Relaxed structures: amorphous Nb57La43 oxide

A learned potential made each cell by melting and quenching, and DFT then relaxed it at 0 K.

A cell of the glass, with its volume free (La14Nb18O66), relaxed in r2SCAN+rVV10:
98
Lattice="11.2987 0 0 0 11.2987 0 0 0 11.2987" pbc="T T T"
Nb 4.613 2.898 0.222
O 2.746 3.228 0.288
O 6.177 1.633 0.432
O 0.629 0.096 0.822
O 10.058 9.731 0.758
O 7.083 10.736 0.803
O 8.518 2.713 0.92
O 5.291 4.489 0.986
O 2.19 6.18 1.139
Nb 1.624 4.475 1.23
O 7.7 6.062 1.157
O 4.397 9.809 1.188
La 7.973 8.504 1.437
Nb 7.736 1.203 1.677
O 11.125 4.111 1.664
O 5.414 7.331 1.678
O 10.102 6.993 1.956
La 2.731 0.445 2.158
Nb 6.268 5.605 2.223
O 4.327 2.336 2.275
Nb 10.809 10.497 2.389
O 9.361 0.531 2.493
O 2.138 3.84 3.046
Nb 4.684 8.833 3.003
O 0.59 9.031 3.099
O 6.511 9.384 3.142
O 6.948 1.575 3.23
O 7.403 4.322 3.228
O 0.553 0.534 3.252
La 10.61 2.576 3.363
O 9.42 9.302 3.397
O 3.484 7.466 3.452
Nb 10.503 7.658 3.588
O 3.464 10.123 3.648
O 4.664 4.983 3.714
Nb 3.937 3.024 4.006
O 10.166 5.14 4.023
O 6.788 6.593 3.955
O 3.006 1.435 4.331
Nb 8.388 5.302 4.562
O 8.821 2.803 4.918
O 9.003 7.236 4.87
O 0.405 7.201 5.033
O 5.483 2.629 5.14
Nb 4.721 6.42 5.078
O 5.072 8.333 5.093
La 1.325 5 5.174
La 2.232 8.789 5.326
La 7.366 9.07 5.289
O 7.584 0.107 5.426
Nb 7.254 1.856 5.353
O 0.347 2.815 5.437
O 3.146 3.611 5.768
O 3.06 6.529 5.907
O 0.694 10.727 5.981
O 8.574 5.024 6.386
O 5.691 5.628 6.407
La 2.053 1.399 6.514
O 9.39 9.303 6.812
O 3.215 10.14 7.069
O 7.288 2.399 7.214
La 9.99 3.011 7.188
La 9.836 6.93 7.163
O 6.109 10.021 7.261
La 4.966 3.639 7.449
O 0.273 5.206 7.395
Nb 10.872 10.412 7.413
O 9.727 0.567 7.516
O 0.597 8.461 7.644
O 4.238 1.257 7.672
O 7.552 7.596 7.835
Nb 4.621 10.751 8.057
O 0.958 2.755 8.244
O 3.108 4.43 8.583
La 7.986 9.992 8.82
Nb 1.344 4.471 8.859
O 0.65 11.222 8.929
O 9.55 3.513 9.39
Nb 6.778 6.832 9.378
O 10.215 9.44 9.352
O 6.259 0.214 9.502
O 1.937 6.685 9.497
O 4.964 6.786 9.537
Nb 0.56 7.903 9.475
O 10.358 6.766 9.669
La 7.65 2.412 9.768
O 5.292 3.157 9.822
O 7.495 5.192 9.759
O 4.412 9.855 9.822
O 9.376 0.512 10.361
O 7.294 8.316 10.454
Nb 10.946 10.872 10.543
O 0.733 4.566 10.657
O 1.292 9.02 10.759
La 3.495 7.714 11.088
La 9.648 4.978 11.232
Nb 5.35 11.023 11.169
O 3.895 0.908 11.295

A cell of the glass, with its volume free (La14Nb18O66), relaxed in r2SCAN+rVV10:
98
Lattice="11.1085 0 0 0 11.1085 0 0 0 11.1085" pbc="T T T"
O 4.09 4.189 0.106
O 0.699 8.896 0.062
La 7.581 4.666 0.208
O 5.803 6.324 0.223
Nb 6.804 1.384 0.494
O 8.814 2.081 0.595
O 2.961 10.082 0.582
O 5.458 11.1 0.573
O 9.875 10.555 0.823
La 1.531 6.454 0.875
O 9.877 7.681 1.14
La 7.675 9.221 1.196
O 3.397 1.707 1.41
O 1.736 4.148 1.596
O 5.379 8.618 1.612
Nb 3.851 0.02 1.869
Nb 11.038 9.334 1.98
O 7.843 0.181 2.061
Nb 9.735 1.163 2.052
O 6.454 2.309 2.227
O 10.876 2.605 2.196
O 8.783 4.981 2.296
O 3.614 6.378 2.359
Nb 5.426 6.91 2.509
O 7.524 7.27 2.483
O 1.397 8.309 2.476
La 4.059 3.769 2.574
O 6.011 5.063 2.798
O 0.057 5.822 2.83
Nb 9.342 6.711 2.795
O 0.094 11.076 2.869
Nb 0.704 4.02 3.189
O 5.278 11.059 3.226
O 9.75 8.782 3.288
O 2.702 10.883 3.45
O 8.882 1.732 3.691
Nb 6.926 0.615 3.781
O 2.265 4.517 4.065
La 7.688 3.923 4.166
O 5.181 7.531 4.251
La 2.687 7.672 4.465
O 0.97 2.245 4.576
Nb 1.294 0.091 4.73
O 7.603 10.297 4.658
O 9.13 6.613 4.759
O 10.494 4.211 4.939
O 6.584 1.985 5.01
O 0.867 9.454 5.036
O 4.234 3.022 5.061
O 10.52 0.432 5.526
O 0.923 6.634 5.501
Nb 10.37 2.334 5.804
La 9.428 9.479 5.822
O 6.792 4.853 6.21
O 3.52 6.098 6.228
Nb 10.419 6.102 6.173
O 4.876 0.179 6.309
O 8.659 2.855 6.33
O 2.249 0.3 6.361
Nb 5.078 2.025 6.416
La 2.414 3.955 6.35
La 5.718 6.969 6.555
O 3.4 8.88 6.572
O 7.364 8.732 7.208
O 10.27 7.66 7.266
O 0.077 2.438 7.407
O 0.548 5.144 7.512
O 9.17 5.196 7.473
Nb 3.52 10.485 7.514
O 3.744 2.443 7.638
O 6.498 2.374 7.698
Nb 7.517 3.95 7.763
O 8.7 10.925 7.78
La 2.313 7.003 8.086
Nb 7.229 10.054 8.543
O 4.783 7.113 8.634
O 5.299 10.232 8.585
O 3.202 4.761 8.797
O 6.358 4.933 8.972
O 2.713 9.187 9
O 0.013 10.209 8.982
O 2.801 0.46 9.086
Nb 10.47 4.817 9.093
O 8.817 3.439 9.186
La 9.848 1.253 9.511
O 0.5 6.367 9.736
La 9.997 8.103 9.711
Nb 4.596 5.494 9.93
O 7.561 8.769 9.941
O 0.299 3.508 9.967
La 2.583 2.667 10.122
Nb 1.487 10.408 10.106
O 7.653 0.261 10.159
O 9.201 5.837 10.159
O 3.24 6.837 10.536
La 4.666 8.733 10.455
O 6.278 2.771 10.617
O 0.892 0.933 10.781
